Relaxed structures from a DFT study of these cases:
- bulk wurtzite GaN; stress-free
- bulk hcp Co; stress-free
- a shorted capacitor of wurtzite GaN (0001) between Co(0001) electrodes; 8 cation planes thick, hcp Co strained to fit the film, abrupt single-domain model

They can include metastable forms, forms that only their symmetry keeps from distorting, and reference structures, such as a clean host or a free molecule. Many lattices were held, and may come from another functional. Learned potentials proposed many of the starting structures, and made any amorphous part.

A periodic stack of film and electrode (42 Co, 32 Ga and 32 N atoms, net moment 74 μB), relaxed in r2SCAN+rVV10 with its third lattice vector free:
106
Lattice="6.3625 0 0 -3.1813 5.5101 0 -2.6987 -1.2944 33.2029" pbc="T T T"
Ga 0.031 0.012 0.189
Ga 3.204 0.009 0.188
Ga -1.565 2.771 0.19
Ga 1.618 2.768 0.179
N 0.032 0.001 2.139
N 3.192 0.003 2.139
N -1.566 2.775 2.14
N 1.614 2.763 2.126
Ga 1.612 0.926 2.784
Ga 4.794 0.926 2.76
Ga 0.022 3.683 2.784
Ga 3.205 3.681 2.784
N 1.609 0.916 4.727
N 4.79 0.913 4.712
N 0.02 3.668 4.726
N 3.198 3.667 4.726
Ga 0.016 -0.006 5.365
Ga 3.201 -0.005 5.366
Ga -1.573 2.746 5.364
Ga 1.608 2.749 5.373
N 0.01 -0.007 7.311
N 3.192 -0.006 7.311
N -1.581 2.748 7.311
N 1.601 2.749 7.316
Ga 1.6 0.911 7.957
Ga 4.782 0.911 7.958
Ga 0.009 3.667 7.958
Ga 3.192 3.667 7.958
N 1.589 0.911 9.903
N 4.77 0.912 9.904
N -0.002 3.667 9.904
N 3.18 3.667 9.904
Ga 1.588 2.748 10.55
Ga -0.003 -0.007 10.55
Ga 3.178 -0.006 10.55
Ga -1.594 2.748 10.551
N -0.005 -0.001 12.495
N 3.176 0 12.495
N -1.596 2.754 12.497
N 1.585 2.754 12.495
Ga -1.595 0.917 13.142
Ga 1.585 0.918 13.141
Ga -3.188 3.673 13.141
Ga -0.006 3.674 13.141
N -1.59 0.916 15.087
N 1.587 0.917 15.085
N -3.187 3.67 15.086
N -0.003 3.676 15.086
Ga 0.001 -0.004 15.736
Ga 3.179 0.003 15.733
Ga -1.593 2.754 15.723
Ga 1.585 2.752 15.734
N 0.011 -0.013 17.682
N 3.187 0.011 17.68
N -1.587 2.753 17.668
N 1.58 2.75 17.681
Ga -1.567 0.922 18.371
Ga 1.594 0.916 18.397
Ga -3.183 3.648 18.372
Ga -0.012 3.687 18.37
Co -1.564 2.772 20.58
Co 2.082 -0.372 20.686
Co 0.252 1.19 20.687
Co 2.518 1.99 20.679
Co 0.725 3.564 20.745
Co -3.393 4.36 20.747
Co -2.022 0.394 20.751
Co 0.71 -0.107 22.707
Co 2.968 0.673 22.71
Co -1.114 1.471 22.684
Co 1.167 2.238 22.706
Co -2.922 3.03 22.68
Co -0.663 3.817 22.68
Co -4.748 4.609 22.756
Co 3.424 -0.639 24.769
Co -0.658 0.15 24.771
Co 1.61 0.932 24.768
Co -2.478 1.718 24.766
Co -0.204 2.513 24.762
Co -4.292 3.291 24.768
Co -2.025 4.081 24.762
Co -1.572 -0.898 26.776
Co 0.703 -0.116 26.774
Co 2.975 0.676 26.775
Co -1.116 1.463 26.751
Co 1.153 2.244 26.776
Co -2.929 3.034 26.777
Co -0.661 3.822 26.772
Co 3.426 -0.631 28.849
Co -0.664 0.155 28.835
Co -2.471 1.726 28.838
Co -0.204 2.505 28.839
Co -4.294 3.299 28.81
Co 1.613 0.927 28.855
Co -2.012 4.088 28.855
Co -0.24 -1.121 30.779
Co -3.781 2.011 30.78
Co 0.703 3.502 30.781
Co 2.08 -0.375 30.897
Co -1.996 0.354 30.863
Co 0.297 1.243 30.865
Co -1.62 2.787 30.867
N -1.084 -0.362 32.68
N -2.671 2.389 32.681
N 0.509 2.389 32.68
N 2.098 -0.365 32.87
